Relaxed structures: Cmc21 Ge2ON2(110) on P63/mmc WS2(0001)

3 cells of Ge2ON2(110) on 10 of WS2(0001), with [1-10] along [1-100]; the film is strained by +3.3% and +0.4% in the plane and −0.5% along its normal. The learned potential PET-MAD placed the film on the substrate, for up to three pairs of terminations. DFT then relaxed up to 6 Å on each side of the interface, with the rest of the substrate held and the rest of the film rigid, and the same atoms of each slab alone.

The interface (48 Ge, 48 N, 24 O, 80 S and 40 W atoms), relaxed in r2SCAN+rVV10:
240
Lattice="0 5.4861 0 -15.837 0 0 0 0 56" pbc="T T F"
S -14.252 0.913 7.044
S -11.085 0.913 7.044
S -7.917 0.913 7.044
S -4.75 0.913 7.044
S -1.582 0.913 7.044
S -12.668 3.656 7.044
S -9.501 3.656 7.044
S -6.334 3.656 7.044
S -3.166 3.656 7.044
S 0.001 3.656 7.044
W -12.67 1.827 8.606
W -9.503 1.827 8.606
W -6.335 1.827 8.606
W -3.168 1.827 8.606
W -0.001 1.827 8.606
W -14.254 4.57 8.606
W -11.086 4.57 8.606
W -7.919 4.57 8.606
W -4.752 4.57 8.606
W -1.584 4.57 8.606
S -14.253 0.914 10.168
S -11.086 0.914 10.168
S -7.918 0.914 10.168
S -4.751 0.914 10.168
S -1.584 0.914 10.168
S -12.669 3.657 10.168
S -9.502 3.657 10.168
S -6.335 3.657 10.168
S -3.167 3.657 10.168
S 0 3.657 10.168
S -12.67 1.829 13.22
S -9.502 1.829 13.22
S -6.335 1.829 13.22
S -3.167 1.829 13.22
S 0 1.829 13.22
S -14.253 4.572 13.22
S -11.086 4.572 13.22
S -7.918 4.572 13.22
S -4.751 4.572 13.22
S -1.584 4.572 13.22
W -14.253 0.914 14.782
W -11.086 0.914 14.782
W -7.918 0.914 14.782
W -4.751 0.914 14.782
W -1.584 0.914 14.782
W -12.67 3.657 14.782
W -9.502 3.657 14.782
W -6.335 3.657 14.782
W -3.167 3.657 14.782
W 0 3.657 14.782
S -12.67 1.829 16.344
S -9.502 1.829 16.344
S -6.335 1.829 16.344
S -3.167 1.829 16.344
S 0 1.829 16.344
S -14.253 4.572 16.344
S -11.086 4.572 16.344
S -7.918 4.572 16.344
S -4.751 4.572 16.344
S -1.584 4.572 16.344
S -14.253 0.914 19.43
S -11.086 0.914 19.43
S -7.918 0.914 19.43
S -4.751 0.914 19.43
S -1.584 0.914 19.43
S -12.67 3.657 19.43
S -9.502 3.657 19.43
S -6.335 3.657 19.43
S -3.167 3.657 19.43
S 0 3.657 19.43
W -12.67 1.829 20.992
W -9.502 1.829 20.992
W -6.335 1.829 20.992
W -3.167 1.829 20.992
W 0 1.829 20.992
W -14.253 4.572 20.992
W -11.086 4.572 20.992
W -7.918 4.572 20.992
W -4.751 4.572 20.992
W -1.584 4.572 20.992
S -14.253 0.914 22.554
S -11.086 0.914 22.554
S -7.918 0.914 22.554
S -4.751 0.914 22.554
S -1.584 0.914 22.554
S -12.67 3.657 22.554
S -9.502 3.657 22.554
S -6.335 3.657 22.554
S -3.167 3.657 22.554
S 0 3.657 22.554
S -14.232 2.728 25.623
S -11.079 2.744 25.644
S -7.914 2.709 25.61
S -4.737 2.736 25.632
S -1.579 2.727 25.62
S -15.823 5.469 25.603
S -9.511 5.475 25.617
S -6.314 5.467 25.616
S -3.165 5.478 25.636
S -12.648 0.001 25.652
W -7.918 4.547 27.149
W -15.824 1.811 27.173
W -12.658 1.837 27.209
W -9.493 1.81 27.19
W -6.325 1.813 27.18
W -3.158 1.823 27.196
W -14.249 4.554 27.178
W -11.065 4.565 27.215
W -4.741 4.553 27.202
W -1.569 4.559 27.174
S -7.905 2.728 28.741
S -1.562 2.732 28.747
S -15.82 5.462 28.704
S -9.456 5.467 28.745
S -6.367 5.457 28.711
S -12.681 0.006 28.764
S -3.139 0 28.764
S -14.263 2.734 28.759
S -11.061 2.738 28.773
S -4.749 2.726 28.765
N -10.78 0.657 31.243
N -0.256 0.639 31.337
N -5.457 0.655 31.338
Ge -12.467 0.362 31.491
Ge -7.13 0.372 31.646
Ge -1.922 0.364 31.658
O -13.152 4.254 31.656
O -7.853 4.28 31.662
O -2.61 4.258 31.688
N -13.483 1.585 32.359
N -8.202 1.599 32.395
N -2.928 1.604 32.457
Ge -15.29 1.396 32.734
Ge -10.032 1.373 32.69
Ge -4.736 1.417 32.776
Ge -12.638 3.116 32.934
Ge -7.365 3.134 32.955
Ge -2.07 3.134 32.974
N -10.822 2.987 33.207
N -5.549 3.029 33.233
N -0.257 3.014 33.226
O -10.25 0.323 34.114
O -15.49 0.353 34.167
O -4.971 0.367 34.2
Ge -15.258 4.12 34.449
Ge -10.001 4.101 34.435
N -13.456 3.7 34.466
N -8.186 3.725 34.473
N -2.904 3.741 34.481
Ge -4.715 4.134 34.459
Ge -12.628 3.491 36.096
Ge -7.349 3.491 36.096
Ge -2.07 3.491 36.096
N -10.819 3.836 36.062
N -5.54 3.829 36.071
N -0.259 3.836 36.064
O -12.956 1.814 36.509
O -7.677 1.814 36.509
O -2.398 1.814 36.509
N -13.457 4.606 37.298
N -8.178 4.606 37.298
N -2.899 4.606 37.298
Ge -15.268 4.425 37.593
Ge -9.989 4.425 37.593
Ge -4.71 4.425 37.593
Ge -12.629 0.679 37.812
Ge -7.35 0.679 37.812
Ge -2.071 0.679 37.812
N -10.818 0.498 38.106
N -5.539 0.498 38.106
N -0.26 0.498 38.106
O -15.596 3.29 38.895
O -10.317 3.29 38.895
O -5.038 3.29 38.895
N -13.459 1.271 39.339
N -8.18 1.271 39.339
N -2.901 1.271 39.339
Ge -15.269 1.613 39.308
Ge -9.99 1.613 39.308
Ge -4.711 1.613 39.308
N -10.819 1.379 40.931
N -5.54 1.379 40.931
N -0.26 1.379 40.931
Ge -12.628 1.037 40.961
Ge -7.349 1.037 40.961
Ge -2.07 1.037 40.961
O -12.956 4.845 41.374
O -7.677 4.845 41.374
O -2.398 4.845 41.374
N -13.457 2.151 42.163
N -8.178 2.151 42.163
N -2.899 2.151 42.163
Ge -15.268 1.97 42.458
Ge -9.989 1.97 42.458
Ge -4.71 1.97 42.458
Ge -12.629 3.711 42.677
Ge -7.35 3.711 42.677
Ge -2.071 3.711 42.677
N -10.818 3.53 42.971
N -5.539 3.53 42.971
N -0.26 3.53 42.971
O -15.596 0.836 43.76
O -10.317 0.836 43.76
O -5.038 0.836 43.76
N -13.459 4.302 44.204
N -8.18 4.302 44.204
N -2.901 4.302 44.204
Ge -15.269 4.644 44.173
Ge -9.99 4.644 44.173
Ge -4.711 4.644 44.173
Ge -12.634 4.024 45.821
Ge -7.355 4.024 45.821
Ge -2.076 4.024 45.821
N -10.82 4.391 45.794
N -5.541 4.391 45.794
N -0.262 4.391 45.794
O -12.912 2.322 46.15
O -7.633 2.322 46.15
O -2.354 2.322 46.15
N -13.464 5.14 47.035
N -8.185 5.14 47.035
N -2.906 5.14 47.035
Ge -15.278 5.004 47.307
Ge -9.999 5.004 47.307
Ge -4.72 5.004 47.307
Ge -12.661 1.257 47.565
Ge -7.382 1.257 47.565
Ge -2.103 1.257 47.565
N -10.839 1.057 47.836
N -5.561 1.057 47.836
N -0.281 1.057 47.836
Ge -15.06 2.282 48.583
Ge -9.781 2.282 48.583
Ge -4.502 2.282 48.583
O -15.762 3.864 48.603
O -10.483 3.864 48.603
O -5.204 3.864 48.603
N -13.43 1.962 49.017
N -8.152 1.962 49.017
N -2.872 1.962 49.017

The strained slab of Cmc21 Ge2ON2(110) alone (48 Ge, 48 N and 24 O atoms), relaxed in r2SCAN+rVV10:
120
Lattice="0 5.4861 0 -15.837 0 0 0 0 32" pbc="T T F"
N -10.781 0.624 7.11
N -5.502 0.624 7.11
N -0.224 0.624 7.11
Ge -12.417 0.324 7.544
Ge -7.138 0.324 7.544
Ge -1.859 0.324 7.544
O -13.145 4.239 7.544
O -7.866 4.239 7.544
O -2.587 4.239 7.544
N -13.483 1.559 8.283
N -8.204 1.56 8.283
N -2.925 1.56 8.283
Ge -15.302 1.354 8.555
Ge -10.023 1.354 8.555
Ge -4.744 1.354 8.555
Ge -12.639 3.092 8.826
Ge -7.36 3.092 8.826
Ge -2.081 3.092 8.826
N -10.826 2.958 9.089
N -5.547 2.958 9.089
N -0.268 2.958 9.089
O -15.551 0.293 9.974
O -10.271 0.292 9.974
O -4.992 0.293 9.975
N -13.46 3.7 10.34
N -8.181 3.7 10.34
N -2.902 3.7 10.34
Ge -15.274 4.075 10.307
Ge -9.995 4.075 10.307
Ge -4.716 4.075 10.307
N -10.818 3.806 11.93
N -5.539 3.806 11.93
N -0.26 3.806 11.93
Ge -12.628 3.462 11.961
Ge -7.349 3.462 11.961
Ge -2.07 3.462 11.961
O -12.955 1.785 12.374
O -7.676 1.785 12.374
O -2.397 1.785 12.374
N -13.457 4.577 13.163
N -8.178 4.577 13.163
N -2.899 4.577 13.163
Ge -15.268 4.396 13.458
Ge -9.989 4.396 13.458
Ge -4.71 4.396 13.458
Ge -12.628 0.65 13.677
Ge -7.349 0.65 13.677
Ge -2.07 0.65 13.677
N -10.818 0.469 13.971
N -5.538 0.469 13.971
N -0.259 0.469 13.971
O -15.596 3.261 14.76
O -10.317 3.261 14.76
O -5.038 3.261 14.76
N -13.459 1.242 15.204
N -8.18 1.242 15.204
N -2.901 1.242 15.204
Ge -15.269 1.584 15.173
Ge -9.99 1.584 15.173
Ge -4.711 1.584 15.173
Ge -12.628 1.008 16.827
Ge -7.349 1.008 16.827
Ge -2.07 1.008 16.827
N -10.818 1.35 16.797
N -5.539 1.35 16.797
N -0.26 1.35 16.797
O -12.955 4.816 17.239
O -7.676 4.816 17.239
O -2.397 4.816 17.239
N -13.457 2.122 18.029
N -8.178 2.122 18.029
N -2.899 2.122 18.029
Ge -15.268 1.941 18.324
Ge -9.989 1.941 18.324
Ge -4.71 1.941 18.324
Ge -12.628 3.682 18.542
Ge -7.349 3.682 18.542
Ge -2.07 3.682 18.542
N -10.818 3.501 18.836
N -5.538 3.501 18.836
N -0.259 3.501 18.836
O -15.596 0.806 19.625
O -10.317 0.806 19.625
O -5.038 0.806 19.625
Ge -15.269 4.615 20.038
Ge -9.99 4.615 20.038
Ge -4.711 4.615 20.038
N -13.459 4.273 20.069
N -8.18 4.273 20.069
N -2.901 4.273 20.069
Ge -12.633 3.995 21.687
Ge -7.354 3.995 21.687
Ge -2.075 3.995 21.687
N -10.82 4.362 21.659
N -5.541 4.362 21.659
N -0.262 4.362 21.659
O -12.912 2.293 22.015
O -7.633 2.293 22.015
O -2.354 2.293 22.015
N -13.464 5.111 22.9
N -8.185 5.111 22.9
N -2.906 5.111 22.9
Ge -15.277 4.974 23.172
Ge -9.998 4.974 23.172
Ge -4.719 4.974 23.172
Ge -12.661 1.228 23.43
Ge -7.382 1.228 23.43
Ge -2.103 1.228 23.43
N -10.839 1.028 23.701
N -5.56 1.028 23.701
N -0.281 1.028 23.701
Ge -15.059 2.253 24.448
Ge -9.78 2.253 24.448
Ge -4.501 2.253 24.448
O -15.762 3.835 24.469
O -10.483 3.835 24.469
O -5.204 3.835 24.469
N -13.43 1.933 24.883
N -8.151 1.933 24.883
N -2.872 1.933 24.883
